Relaxed point defects in Ba4MgTa10O30 (Imm2)

Each is one defect in a periodic cell, named by the atoms that it adds and removes. Nearby atoms may have rearranged, and its site needn't be the most stable one. Unless it was free, the lattice is the bulk crystal's, which may come from another functional.

One O vacancy (Ba8Mg2O59Ta20, charge +2), loosely relaxed in r2SCAN:
89
Lattice="3.8953 -5.1102 -7.5992 3.8953 5.1102 -7.5992 11.6858 -5.1102 7.5992" pbc="T T T"
O 7.789 -0.174 -12.123
O 5.884 1.345 -10.678
O 5.839 -1.293 -10.553
O 9.744 -1.292 -10.568
Ta 5.869 -3.192 -10.155
Ta 9.717 -3.188 -10.16
Ta 13.659 -3.188 -10.174
O 7.792 -3.19 -9.801
Ba 7.804 0.193 -9.008
O 13.241 -2.561 -8.261
O 6.126 2.457 -8.286
O 5.485 -2.566 -8.2
O 10.133 -2.573 -8.247
Ba 11.69 -5.087 -7.604
O 9.908 -0.039 -7.051
O 7.85 -1.823 -6.897
O 5.566 -0.084 -6.941
O 3.898 2.037 -6.619
Ta 6.087 -1.889 -6.462
Ta 9.856 -1.908 -6.433
Ta 13.52 -1.914 -6.441
Ta 5.817 1.906 -6.42
O 7.778 1.387 -6.256
O 9.593 -3.789 -5.959
O 13.787 -3.792 -5.962
O 11.688 -1.963 -5.95
O 5.967 3.791 -5.975
O 5.71 -3.697 -5.853
O 17.637 -3.711 -5.866
O 11.688 -5.136 -4.656
Ta 5.84 -5.128 -4.488
Ta 9.736 -5.117 -4.524
Ta 13.648 -5.12 -4.519
Ta 17.538 -5.134 -4.482
O 6.292 -1.331 -4.511
O 9.275 -1.317 -4.511
O 14.102 -1.319 -4.511
Mg 7.799 0.314 -4.475
O 9.776 1.441 -4.474
O 5.805 1.461 -4.46
O 7.774 -5.096 -4.427
O 15.597 -5.117 -4.414
O 5.793 -3.765 -3.073
O 9.783 -3.757 -3.103
O 13.594 -3.756 -3.107
O 9.764 -6.405 -3.011
O 13.605 -6.406 -3
O 3.894 -1.78 -2.786
O 11.691 -1.788 -2.751
Ta 9.735 -1.849 -2.682
Ta 13.651 -1.85 -2.691
O 7.795 1.574 -2.747
Ta 13.606 -8.298 -2.566
Ta 1.943 -1.867 -2.639
Ta 5.849 -1.865 -2.632
O 11.684 -8.315 -2.211
O 7.794 -1.942 -2.205
O 15.581 -1.934 -2.201
O 1.976 -0.017 -1.913
O 5.822 -0.012 -1.924
O 9.761 -0.012 -1.931
O 13.61 -0.019 -1.924
Ba 7.8 -4.958 -1.522
Ba 15.57 -4.989 -1.497
Ba 11.675 -4.878 -1.425
O 13.367 -2.676 -0.677
O 5.548 -2.599 -0.691
O 10.026 -2.62 -0.684
O 13.982 -7.665 -0.617
Ba 15.574 -10.175 -0.006
Ba 3.907 -0.103 -0.027
Ba 11.678 -0.14 -0.048
O 9.561 -5.15 0.559
O 11.622 -6.913 0.69
O 13.92 -5.205 0.675
O 7.788 -3.112 0.965
Ta 13.381 -7.007 1.133
Ta 5.858 -3.226 1.164
Ta 9.72 -3.225 1.152
Ta 13.658 -3.208 1.166
O 11.7 -3.727 1.339
O 5.709 -1.351 1.644
O 9.864 -1.352 1.646
O 13.505 -1.331 1.636
O 13.186 -6.454 3.089
Mg 11.675 -4.767 3.13
O 9.728 -3.668 3.144
O 13.652 -3.656 3.161
O 11.683 -3.521 4.91

One Ba vacancy (Ba7Mg2O60Ta20, charge -2), loosely relaxed in r2SCAN:
89
Lattice="3.8953 -5.1102 -7.5992 3.8953 5.1102 -7.5992 11.6858 -5.1102 7.5992" pbc="T T T"
O 7.802 0 -12.355
O 6.026 -1.322 -10.667
O 9.6 -1.33 -10.662
O 6.027 1.319 -10.668
Ta 5.801 -3.235 -10.226
Ta 9.728 -3.228 -10.227
Ta 13.649 -3.234 -10.212
O 11.689 -3.106 -9.879
Ba 7.794 -0.006 -8.942
O 5.996 -2.515 -8.256
O 9.608 -2.49 -8.263
O 13.763 -2.484 -8.27
O 5.998 2.511 -8.258
Ba 11.679 -5.116 -7.548
O 5.599 -0.002 -7.025
O 10.015 -0.003 -6.989
Ta 5.822 -1.923 -6.458
O 7.792 -1.416 -6.469
O 7.792 1.411 -6.468
Ta 5.822 1.916 -6.456
Ta 9.739 -1.914 -6.444
Ta 13.631 -1.913 -6.439
O 11.682 -2.118 -6.334
O 3.898 -2.037 -6.281
O 3.897 2.032 -6.285
O 9.482 -3.785 -5.953
O 13.87 -3.788 -5.96
O 6.157 -3.743 -5.879
O 17.232 -3.749 -5.886
O 6.156 3.74 -5.88
Mg 7.784 -0.004 -4.883
O 11.674 -5.112 -4.832
Ta 5.819 -5.113 -4.553
Ta 9.713 -5.113 -4.519
Ta 13.647 -5.11 -4.507
Ta 17.56 -5.114 -4.538
O 6.146 -1.357 -4.451
O 9.445 -1.371 -4.45
O 13.935 -1.377 -4.467
O 6.143 1.355 -4.452
O 9.445 1.363 -4.45
O 7.802 -5.111 -4.195
O 15.569 -5.113 -4.207
O 9.915 -6.447 -3.072
O 13.416 -6.44 -3.08
O 5.702 -3.784 -3.061
O 9.915 -3.779 -3.072
O 13.414 -3.785 -3.08
Ta 13.673 -8.345 -2.605
Ta 1.905 -1.882 -2.625
Ta 5.831 -1.887 -2.631
Ta 9.753 -1.883 -2.61
Ta 13.673 -1.875 -2.611
O 3.886 -1.697 -2.556
O 3.886 1.696 -2.553
O 11.696 -1.676 -2.544
O 11.695 1.672 -2.542
O 15.579 -8.019 -2.357
O 15.578 -2.209 -2.359
O 7.794 -2.01 -2.277
O 1.766 -0.002 -2.009
O 13.82 -0.002 -2.005
O 5.932 -0.002 -1.895
O 9.646 -0.002 -1.886
Ba 15.589 -5.107 -1.553
Ba 7.78 -5.11 -1.536
Ba 11.693 -5.113 -1.321
O 13.48 -7.621 -0.664
O 5.711 -2.622 -0.663
O 9.87 -2.628 -0.671
O 13.482 -2.604 -0.665
Ba 3.745 -0.005 -0.125
Ba 11.831 -0.001 -0.103
O 9.452 -5.113 0.609
O 13.877 -5.113 0.575
O 11.682 -6.531 1.118
O 11.682 -3.694 1.118
Ta 13.658 -3.191 1.146
Ta 13.659 -7.035 1.151
Ta 5.843 -3.202 1.153
Ta 9.736 -3.199 1.164
O 7.787 -2.998 1.262
O 5.586 -1.333 1.65
O 9.973 -1.326 1.639
O 13.335 -1.367 1.714
Mg 11.696 -5.112 2.7
O 13.325 -6.477 3.13
O 10.039 -3.734 3.133
O 13.324 -3.749 3.132

One Ta vacancy (Ba8Mg2O60Ta19, charge -5), loosely relaxed in r2SCAN:
89
Lattice="3.8953 -5.1102 -7.5992 3.8953 5.1102 -7.5992 11.6858 -5.1102 7.5992" pbc="T T T"
O 7.771 0.074 -12.432
O 6.07 -1.382 -10.791
O 9.571 -1.367 -10.664
O 6.045 1.281 -10.593
Ta 9.775 -3.219 -10.286
Ta 5.929 -3.282 -10.247
Ta 13.62 -3.269 -10.232
O 11.7 -3.025 -9.917
Ba 7.722 -0.278 -8.847
O 5.975 -2.676 -8.513
O 9.591 -2.514 -8.295
O 13.797 -2.537 -8.266
O 6.018 2.841 -8.227
Ba 4.042 -4.486 -7.514
O 5.615 0.313 -7.315
O 10.088 0.037 -7.007
O 3.726 -2.072 -6.539
Ta 9.684 -1.937 -6.459
O 7.946 -1.351 -6.498
O 7.806 1.476 -6.508
Ta 5.799 1.944 -6.481
O 11.716 -2.058 -6.354
Ta 13.611 -1.928 -6.443
O 3.864 2.176 -6.265
O 6.122 -3.82 -5.95
O 9.547 -3.821 -5.951
O 13.903 -3.787 -5.918
O 17.189 -3.785 -5.938
O 6.159 3.802 -5.827
Mg 7.622 -0.075 -5.045
O 11.701 -5.098 -4.803
Ta 5.874 -4.958 -4.575
Ta 9.746 -5.116 -4.479
Ta 13.673 -5.107 -4.463
Ta 17.539 -5.099 -4.514
O 9.411 1.315 -4.45
O 6.15 1.365 -4.522
O 9.514 -1.451 -4.429
O 13.91 -1.394 -4.448
O 6.327 -1.284 -4.249
O 15.574 -5.092 -4.091
O 7.835 -5.024 -4.136
O 9.954 -6.473 -3.054
O 13.382 -6.473 -3.081
O 5.655 -3.801 -2.951
O 9.974 -3.815 -2.979
O 13.376 -3.784 -3.045
O 3.944 1.568 -2.721
Ta 13.606 -8.37 -2.612
Ta 1.962 -1.935 -2.562
Ta 5.861 -1.866 -2.624
Ta 9.74 -1.907 -2.607
Ta 13.665 -1.91 -2.576
O 3.891 -1.652 -2.61
O 11.656 1.564 -2.617
O 11.687 -1.631 -2.522
O 15.533 -8.169 -2.436
O 15.573 -2.145 -2.343
O 7.836 -2.145 -2.178
O 1.737 -0.026 -2.053
O 9.561 -0.01 -1.89
O 13.814 -0.012 -1.903
O 5.99 0.028 -1.829
Ba 7.744 -5.163 -1.534
Ba 15.648 -5.67 -1.356
Ba 11.701 -5.122 -1.28
O 13.393 -7.666 -0.71
O 13.439 -2.554 -0.657
O 5.752 -2.471 -0.564
O 9.902 -2.51 -0.605
Ba 11.702 -0.059 -0.132
Ba 3.847 0.055 -0.092
Ba 7.763 -0.266 0.088
O 13.832 -5.071 0.535
O 9.429 -5.081 0.559
O 11.614 -6.44 1.108
O 11.645 -3.655 1.096
Ta 13.628 -7.001 1.22
Ta 5.825 -3.237 1.156
Ta 9.721 -3.219 1.171
Ta 13.646 -3.193 1.171
O 7.793 -2.919 1.298
O 10.009 -1.328 1.722
O 13.309 -1.315 1.683
O 5.582 -1.35 1.77
Mg 11.668 -5.1 2.714
O 13.279 -3.793 3.021
O 13.309 -6.525 3.125
O 9.981 -3.785 3.118

One Ta vacancy (Ba8Mg2O60Ta19, charge -4, atomic moments summing to 0.9 μB), loosely relaxed in r2SCAN:
89
Lattice="3.8953 -5.1102 -7.5992 3.8953 5.1102 -7.5992 11.6858 -5.1102 7.5992" pbc="T T T"
O 7.769 0.054 -12.404
O 6.028 -1.377 -10.773
O 9.572 -1.415 -10.671
O 6.06 1.288 -10.588
Ta 5.901 -3.279 -10.259
Ta 9.743 -3.279 -10.31
Ta 13.632 -3.287 -10.212
O 11.689 -3.08 -9.925
Ba 7.712 -0.333 -8.837
O 6.039 -2.737 -8.505
O 9.57 -2.501 -8.298
O 13.797 -2.505 -8.292
O 6.024 2.872 -8.24
Ba 7.684 -4.965 -7.659
Ba 4.045 -4.466 -7.49
O 5.624 0.328 -7.343
O 10.088 0.058 -7.006
O 3.73 -2.033 -6.575
Ta 9.681 -1.935 -6.455
O 7.825 1.521 -6.538
Ta 5.813 1.954 -6.503
O 11.715 -2.065 -6.433
Ta 13.613 -1.926 -6.427
O 7.949 -1.326 -6.441
O 3.875 2.167 -6.261
O 6.089 -3.793 -5.877
O 9.519 -3.807 -5.941
O 13.892 -3.783 -5.94
O 17.219 -3.773 -5.937
O 6.162 3.809 -5.811
Mg 7.695 -0.015 -5.005
O 11.688 -5.095 -4.818
Ta 9.728 -5.12 -4.481
Ta 13.659 -5.116 -4.483
Ta 17.538 -5.093 -4.508
Ta 5.869 -4.978 -4.537
O 13.887 -1.399 -4.455
O 6.152 1.295 -4.541
O 9.399 1.302 -4.456
O 9.641 -1.441 -4.44
O 15.565 -5.066 -4.114
O 7.827 -5.006 -4.083
O 6.607 -1.352 -4.051
O 9.941 -6.49 -3.079
O 13.386 -6.476 -3.103
O 13.355 -3.782 -3.059
O 10.013 -3.809 -2.988
O 5.601 -3.831 -2.884
O 3.918 1.557 -2.792
O 3.889 -1.627 -2.666
Ta 13.617 -8.374 -2.624
Ta 1.921 -1.932 -2.581
Ta 9.82 -1.912 -2.627
Ta 13.683 -1.926 -2.57
O 11.664 1.558 -2.641
Ta 5.761 -1.938 -2.477
O 15.533 -8.136 -2.401
O 15.581 -2.2 -2.379
O 11.709 -1.637 -2.437
O 7.817 -2.079 -2.334
O 1.691 -0.032 -2.089
O 9.594 -0.016 -1.889
O 13.844 -0.016 -1.932
O 5.915 0.026 -1.785
Ba 7.744 -5.452 -1.5
Ba 15.621 -5.611 -1.375
Ba 11.695 -5.173 -1.296
O 13.367 -7.669 -0.718
O 13.516 -2.539 -0.668
O 9.673 -2.509 -0.645
O 5.877 -2.44 -0.562
Ba 11.729 -0.02 -0.11
Ba 7.767 -0.211 0.079
O 13.805 -5.057 0.529
O 9.42 -5.073 0.58
O 11.623 -3.565 0.991
O 11.607 -6.427 1.106
Ta 13.63 -6.989 1.201
Ta 5.852 -3.241 1.211
Ta 9.698 -3.215 1.163
Ta 13.653 -3.18 1.168
O 7.781 -2.909 1.43
O 10.009 -1.313 1.688
O 13.327 -1.302 1.678
O 5.549 -1.333 1.751
Mg 11.658 -5.097 2.7
O 13.223 -3.783 2.997
O 13.311 -6.521 3.11
O 10.025 -3.778 3.105

One interstitial Ba atom (Ba9Mg2O60Ta20, charge +2), loosely relaxed in r2SCAN:
91
Lattice="3.8953 -5.1102 -7.5992 3.8953 5.1102 -7.5992 11.6858 -5.1102 7.5992" pbc="T T T"
Ba 7.776 -0.001 -15.109
O 7.779 -0.002 -12.371
O 5.997 -1.333 -10.65
O 9.561 -1.34 -10.663
O 5.997 1.333 -10.652
Ta 9.713 -3.242 -10.271
Ta 5.842 -3.224 -10.209
Ta 13.55 -3.175 -10.174
O 11.652 -3.046 -9.846
Ba 7.768 -0.003 -8.954
O 6.001 -2.523 -8.263
O 9.572 -2.515 -8.289
O 13.777 -2.508 -8.255
O 6 2.521 -8.263
Ba 11.662 -5.107 -7.534
O 5.574 -0.001 -6.992
O 10.026 -0.001 -6.887
Ta 9.682 -1.974 -6.502
Ta 5.824 -1.916 -6.456
O 7.787 -1.429 -6.489
O 7.787 1.425 -6.489
Ta 5.823 1.914 -6.455
O 3.886 -2.109 -6.359
Ta 13.671 -1.961 -6.444
O 3.886 2.105 -6.36
O 11.673 -2.128 -6.325
O 6.057 -3.782 -5.935
O 9.48 -3.802 -5.941
O 13.865 -3.802 -5.93
O 17.29 -3.777 -5.917
O 6.059 3.78 -5.934
Mg 7.797 -0.002 -4.905
O 11.672 -5.114 -4.775
Ba 11.669 0.001 -4.597
Ta 5.839 -5.111 -4.502
Ta 9.714 -5.111 -4.486
Ta 13.627 -5.111 -4.478
Ta 17.511 -5.111 -4.495
O 6.157 -1.362 -4.482
O 6.156 1.362 -4.482
O 9.412 -1.404 -4.433
O 13.922 -1.413 -4.413
O 9.411 1.404 -4.433
O 7.778 -5.109 -4.206
O 15.566 -5.112 -4.205
O 5.66 -3.772 -3.065
O 9.878 -6.417 -3.032
O 13.463 -6.413 -3.021
O 9.882 -3.801 -3.036
O 13.458 -3.806 -3.025
Ta 5.816 -1.869 -2.673
Ta 1.947 -1.887 -2.609
Ta 9.656 -1.934 -2.575
O 3.886 -1.661 -2.581
O 11.666 -1.712 -2.57
O 3.886 1.662 -2.579
Ta 13.667 -8.272 -2.513
Ta 13.666 -1.946 -2.516
O 7.757 -2.072 -2.25
O 15.584 -8.152 -2.236
O 15.583 -2.072 -2.237
O 9.619 0 -1.956
O 1.795 0 -1.921
O 5.97 -0.001 -1.94
O 13.727 0 -1.949
Ba 7.767 -5.096 -1.503
Ba 15.588 -5.103 -1.501
Ba 11.678 -5.112 -1.301
O 5.678 -2.599 -0.691
O 9.88 -2.607 -0.658
O 13.451 -7.626 -0.627
O 13.453 -2.598 -0.629
Ba 3.871 0 -0.112
Ba 11.69 0.004 -0.085
O 13.883 -5.111 0.628
O 9.422 -5.111 0.732
O 11.669 -6.535 1.142
O 11.669 -3.686 1.141
Ta 5.784 -3.137 1.096
Ta 13.643 -7.01 1.214
Ta 13.642 -3.211 1.212
Ta 9.776 -3.148 1.156
O 7.778 -2.986 1.27
O 5.583 -1.31 1.658
O 9.97 -1.307 1.665
O 13.395 -1.334 1.679
Mg 11.65 -5.11 2.757
O 13.305 -6.478 3.15
O 10.026 -3.693 3.185
O 13.304 -3.744 3.15
O 7.77 -3.397 5.027

One interstitial Mg atom (Ba8Mg3O60Ta20, charge +2), loosely relaxed in r2SCAN:
91
Lattice="3.8953 -5.1102 -7.5992 3.8953 5.1102 -7.5992 11.6858 -5.1102 7.5992" pbc="T T T"
Ba 7.791 0.001 -15.097
O 7.782 0.001 -12.365
O 5.998 -1.33 -10.655
O 9.553 -1.335 -10.654
O 5.999 1.332 -10.656
Ta 9.697 -3.237 -10.258
Ta 5.831 -3.221 -10.216
Ta 13.573 -3.171 -10.129
O 11.683 -3.032 -9.972
Ba 7.776 -0.001 -8.933
O 13.825 -2.552 -8.258
O 5.993 -2.523 -8.266
O 9.667 -2.544 -8.268
O 5.993 2.523 -8.266
Ba 11.653 -5.123 -7.512
O 5.601 0 -7.002
O 9.984 0.001 -6.993
Ta 5.821 -1.913 -6.45
Ta 9.724 -1.929 -6.468
O 3.88 -2.108 -6.418
Ta 13.639 -1.904 -6.392
O 7.806 -1.451 -6.44
O 7.805 1.451 -6.44
Ta 5.821 1.914 -6.449
O 3.88 2.106 -6.418
O 11.694 -2 -6.268
O 6.057 -3.78 -5.926
O 9.514 -3.778 -5.916
O 13.83 -3.777 -5.924
O 17.305 -3.778 -5.93
O 6.058 3.781 -5.926
Mg 7.818 -0.001 -4.881
O 11.675 -5.111 -4.788
Ta 5.841 -5.11 -4.493
Ta 9.729 -5.11 -4.488
Ta 13.62 -5.11 -4.488
Ta 17.515 -5.109 -4.497
O 6.119 -1.36 -4.482
O 13.856 -1.331 -4.455
O 6.118 1.361 -4.481
O 9.611 -1.294 -4.448
O 9.612 1.294 -4.448
O 7.791 -5.108 -4.196
O 15.563 -5.109 -4.217
Mg 11.316 -0.001 -4.16
O 13.427 -6.448 -3.05
O 5.657 -3.775 -3.052
O 13.424 -3.772 -3.05
O 9.939 -6.434 -3.037
O 9.94 -3.785 -3.038
Ta 5.802 -1.872 -2.66
O 11.676 -1.478 -2.743
O 11.676 1.481 -2.744
Ta 13.637 -8.318 -2.555
Ta 1.937 -1.886 -2.618
Ta 13.637 -1.901 -2.556
O 3.886 -1.665 -2.55
Ta 9.679 -1.938 -2.53
O 3.886 1.668 -2.548
O 7.789 -2.076 -2.371
O 15.565 -8.156 -2.309
O 15.566 -2.067 -2.309
O 1.793 0.001 -1.934
O 5.996 0.001 -1.949
O 9.573 0.002 -1.926
O 13.79 0 -1.901
Ba 7.755 -5.112 -1.507
Ba 15.584 -5.1 -1.513
Ba 11.688 -5.111 -1.282
O 13.376 -7.65 -0.673
O 5.77 -2.561 -0.667
O 9.929 -2.554 -0.658
O 13.379 -2.57 -0.673
Ba 3.885 0.001 -0.095
Ba 11.678 0.002 -0.062
O 9.489 -5.109 0.585
O 13.875 -5.11 0.591
Ta 5.828 -3.182 1.131
Ta 13.626 -7.016 1.178
O 11.675 -6.536 1.168
O 11.676 -3.682 1.167
Ta 9.744 -3.207 1.208
Ta 13.626 -3.203 1.178
O 7.798 -3.104 1.325
O 5.616 -1.333 1.686
O 9.936 -1.333 1.676
O 13.411 -1.332 1.669
Mg 11.68 -5.11 2.755
O 13.347 -6.481 3.131
O 9.958 -3.778 3.143
O 13.346 -3.739 3.131

One interstitial Ta atom (Ba8Mg2O60Ta21, charge +5), loosely relaxed in r2SCAN:
91
Lattice="3.8953 -5.1102 -7.5992 3.8953 5.1102 -7.5992 11.6858 -5.1102 7.5992" pbc="T T T"
O 7.793 -0.026 -12.481
O 6.079 1.363 -10.774
O 5.965 -1.326 -10.653
O 9.516 -1.334 -10.688
Ta 13.618 -3.231 -10.296
Ta 5.858 -3.258 -10.177
Ta 9.751 -3.211 -10.2
O 15.596 -3.418 -10.095
O 11.691 -3.06 -9.97
Ba 7.827 0.016 -8.909
O 5.876 -2.562 -8.269
O 9.661 -2.551 -8.267
O 5.913 2.479 -8.299
O 13.675 -2.596 -8.218
Ba 3.928 -4.872 -7.559
O 5.561 -0.016 -6.963
O 10.015 -0.018 -6.982
O 7.789 -1.451 -6.558
Ta 9.723 -1.925 -6.452
Ta 13.493 -1.848 -6.534
O 7.776 1.447 -6.503
Ta 5.887 -1.909 -6.426
Ta 5.828 1.88 -6.347
O 3.868 2.094 -6.34
O 3.908 -2.165 -6.243
O 11.67 -2.162 -6.228
O 6.06 3.774 -5.978
O 6.098 -3.785 -5.932
O 9.481 -3.785 -5.915
O 17.067 -3.668 -5.761
O 14.09 -3.663 -5.736
O 11.685 -5.146 -4.879
Mg 7.811 0.033 -4.896
Ta 13.499 -5.208 -4.468
Ta 17.664 -5.205 -4.487
Ta 5.896 -5.133 -4.522
Ta 9.698 -5.129 -4.509
Ta 15.587 -2.873 -4.542
O 6.209 -1.367 -4.485
O 9.364 -1.362 -4.494
O 6.113 1.368 -4.476
O 9.464 1.368 -4.503
O 14.105 -1.443 -4.415
O 7.792 -5.156 -4.199
O 15.577 -4.833 -4.122
O 5.639 -3.773 -3.125
O 9.954 -3.765 -3.107
O 13.365 -3.75 -3.144
O 9.947 -6.434 -3.047
O 13.513 -6.433 -3.018
Ta 13.632 -8.392 -2.675
Ta 5.895 -1.89 -2.665
Ta 9.678 -1.874 -2.689
O 15.575 -2.406 -2.608
O 3.926 -1.638 -2.581
O 11.654 -1.611 -2.601
Ta 2.095 -1.909 -2.459
Ta 13.481 -1.897 -2.475
O 3.877 1.669 -2.508
O 15.571 -8.24 -2.387
O 7.794 -2.116 -2.262
O 5.985 -0.014 -1.977
O 9.585 -0.005 -1.986
O 1.761 -0.049 -1.937
O 13.818 -0.038 -1.939
Ba 15.623 -5.107 -1.478
Ba 7.761 -4.971 -1.524
Ba 11.656 -5.071 -1.319
O 5.693 -2.625 -0.704
O 9.923 -2.581 -0.695
O 13.534 -2.59 -0.684
O 13.617 -7.7 -0.619
Ba 11.632 0.089 -0.153
Ba 3.944 0.024 -0.082
Ba 7.752 -0.031 -0.023
O 9.511 -5.113 0.577
O 13.857 -5.104 0.586
Ta 13.766 -6.945 1.077
O 11.695 -3.673 1.119
Ta 5.855 -3.2 1.11
Ta 9.739 -3.134 1.099
Ta 13.648 -3.159 1.233
O 7.819 -2.977 1.153
O 11.684 -6.738 1.257
O 13.32 -1.278 1.636
O 5.626 -1.338 1.654
O 10.049 -1.281 1.663
Mg 11.677 -4.926 2.76
O 9.977 -3.746 3.101
O 13.383 -3.729 3.121
O 13.167 -6.553 3.177

O in place of one Ba atom (Ba7Mg2O61Ta20, charge -2), loosely relaxed in r2SCAN:
90
Lattice="3.8953 -5.1102 -7.5992 3.8953 5.1102 -7.5992 11.6858 -5.1102 7.5992" pbc="T T T"
O 7.802 0.377 -12.978
O 7.815 -0.734 -11.954
O 6.139 1.341 -10.762
O 5.794 -1.277 -10.599
O 9.846 -1.3 -10.595
Ta 5.785 -3.193 -10.251
Ta 9.756 -3.192 -10.261
O 7.791 -3.275 -10.249
Ta 13.645 -3.24 -10.243
O 11.71 -3.236 -9.864
Ba 7.795 -0.095 -8.979
O 6.044 -2.555 -8.27
O 9.57 -2.545 -8.271
O 13.795 -2.51 -8.303
O 5.953 2.473 -8.314
Ba 11.679 -5.051 -7.597
O 5.603 -0.011 -7.047
O 10.025 -0.006 -7.021
Ta 5.824 -1.931 -6.482
Ta 9.743 -1.909 -6.477
Ta 13.63 -1.91 -6.484
O 7.803 -1.399 -6.485
O 7.796 1.423 -6.529
Ta 5.829 1.923 -6.5
O 11.686 -2.133 -6.384
O 3.896 -2.087 -6.334
O 3.902 2.014 -6.333
O 9.507 -3.783 -5.961
O 13.85 -3.791 -5.992
O 6.269 -3.706 -5.875
O 17.12 -3.716 -5.901
O 6.155 3.755 -5.931
O 11.68 -5.147 -4.859
Mg 7.779 0.01 -4.918
Ta 5.878 -5.104 -4.573
Ta 9.737 -5.122 -4.554
Ta 17.536 -5.096 -4.567
Ta 13.657 -5.115 -4.546
O 9.467 -1.365 -4.484
O 13.927 -1.386 -4.507
O 6.122 -1.329 -4.484
O 6.163 1.384 -4.486
O 9.431 1.362 -4.488
O 15.586 -5.071 -4.255
O 7.797 -5.073 -4.241
O 9.88 -6.462 -3.108
O 13.453 -6.454 -3.122
O 5.586 -3.77 -3.149
O 9.926 -3.79 -3.116
O 13.418 -3.802 -3.117
Ta 5.815 -1.859 -2.668
Ta 9.768 -1.879 -2.654
Ta 13.677 -1.879 -2.653
Ta 1.926 -1.849 -2.672
Ta 13.671 -8.356 -2.639
O 11.703 -1.721 -2.574
O 11.69 1.657 -2.595
O 3.886 -1.677 -2.548
O 15.596 -2.233 -2.435
O 7.785 -2.048 -2.365
O 15.557 -8.142 -2.337
O 1.808 0.006 -2.052
O 13.794 -0.03 -2.041
O 5.904 -0.002 -1.933
O 9.674 -0.035 -1.911
Ba 15.588 -4.938 -1.561
Ba 7.79 -4.843 -1.555
Ba 11.693 -5.14 -1.356
O 13.442 -7.633 -0.701
O 5.778 -2.665 -0.717
O 9.819 -2.665 -0.714
O 13.52 -2.626 -0.707
Ba 3.752 0.069 -0.157
Ba 11.835 0.011 -0.138
O 9.446 -5.114 0.578
O 13.877 -5.118 0.552
Ta 13.649 -7.045 1.107
O 11.674 -6.509 1.086
O 11.684 -3.68 1.066
Ta 5.841 -3.202 1.122
Ta 9.736 -3.202 1.138
Ta 13.662 -3.187 1.119
O 7.787 -3.004 1.257
O 5.568 -1.329 1.602
O 9.996 -1.329 1.601
O 13.348 -1.356 1.676
Mg 11.703 -5.101 2.661
O 13.34 -6.45 3.092
O 10.051 -3.745 3.097
O 13.318 -3.718 3.102

O in place of one Ba atom (Ba7Mg2O61Ta20, charge -4), loosely relaxed in r2SCAN:
90
Lattice="3.8953 -5.1102 -7.5992 3.8953 5.1102 -7.5992 11.6858 -5.1102 7.5992" pbc="T T T"
O 7.76 -0.008 -12.48
O 5.939 -1.363 -10.745
O 9.616 -1.347 -10.747
O 5.945 1.357 -10.741
Ta 13.566 -3.192 -10.273
Ta 5.827 -3.217 -10.217
Ta 9.694 -3.173 -10.129
O 11.671 -3.029 -9.803
O 9.546 -2.623 -8.275
O 5.867 -2.501 -8.296
O 13.911 -2.533 -8.295
O 5.843 2.517 -8.29
O 9.544 0.001 -7.779
O 5.484 0.001 -6.882
O 11.691 -2.175 -6.633
Ta 13.585 -1.918 -6.522
Ta 9.741 -1.606 -6.527
O 7.753 -1.451 -6.455
O 7.754 1.452 -6.464
Ta 9.741 1.605 -6.525
O 3.856 -2.117 -6.36
Ta 5.86 -1.897 -6.446
Ta 5.865 1.886 -6.435
O 3.855 2.138 -6.36
O 6.03 -3.795 -5.997
O 13.861 -3.78 -5.952
O 17.248 -3.79 -5.975
O 6.038 3.791 -5.995
O 9.574 -3.696 -5.93
O 10.596 0 -5.78
O 11.705 -5.115 -4.792
Mg 7.642 -0.005 -4.788
Ta 9.703 -5.109 -4.649
Ta 5.796 -5.111 -4.524
Ta 13.639 -5.113 -4.527
Ta 17.526 -5.113 -4.523
O 6.096 -1.402 -4.453
O 13.878 -1.378 -4.52
O 6.097 1.4 -4.454
O 9.213 -1.457 -4.432
O 9.207 1.454 -4.432
O 7.77 -5.104 -4.338
O 15.568 -5.105 -4.227
O 9.882 -6.416 -3.076
O 13.47 -6.442 -3.077
O 5.713 -3.766 -3.147
O 9.891 -3.807 -3.075
O 13.462 -3.787 -3.069
Ta 13.59 -8.344 -2.667
Ta 9.676 -1.921 -2.674
Ta 13.585 -1.884 -2.674
O 11.657 -1.67 -2.673
O 11.656 1.67 -2.68
Ta 1.939 -1.899 -2.627
O 3.858 -1.654 -2.575
O 3.856 1.649 -2.581
Ta 5.798 -1.936 -2.54
O 15.54 -8.23 -2.353
O 15.54 -1.985 -2.358
O 7.778 -2.084 -2.209
O 5.982 -0.002 -1.981
O 1.81 -0.002 -1.913
O 9.587 -0.001 -1.948
O 13.709 -0.003 -1.945
Ba 7.728 -5.109 -1.647
Ba 15.766 -5.116 -1.516
Ba 11.663 -5.13 -1.367
O 13.439 -7.645 -0.703
O 10 -2.571 -0.69
O 13.462 -2.559 -0.693
O 5.672 -2.484 -0.674
Ba 11.638 0.006 -0.161
Ba 3.926 0.015 -0.08
Ba 7.736 -0.058 0.029
Ba 15.569 -0.121 0.015
O 9.47 -5.111 0.522
O 13.902 -5.11 0.525
O 7.799 -2.93 0.978
Ta 13.633 -7.028 1.125
O 11.678 -6.516 1.108
O 11.679 -3.71 1.1
Ta 9.696 -3.202 1.084
Ta 13.629 -3.208 1.133
O 13.344 -1.329 1.63
O 5.674 -1.414 1.67
O 9.972 -1.336 1.651
Mg 11.671 -5.116 2.669
O 13.331 -6.476 3.107
O 13.325 -3.752 3.109
O 9.993 -3.741 3.082
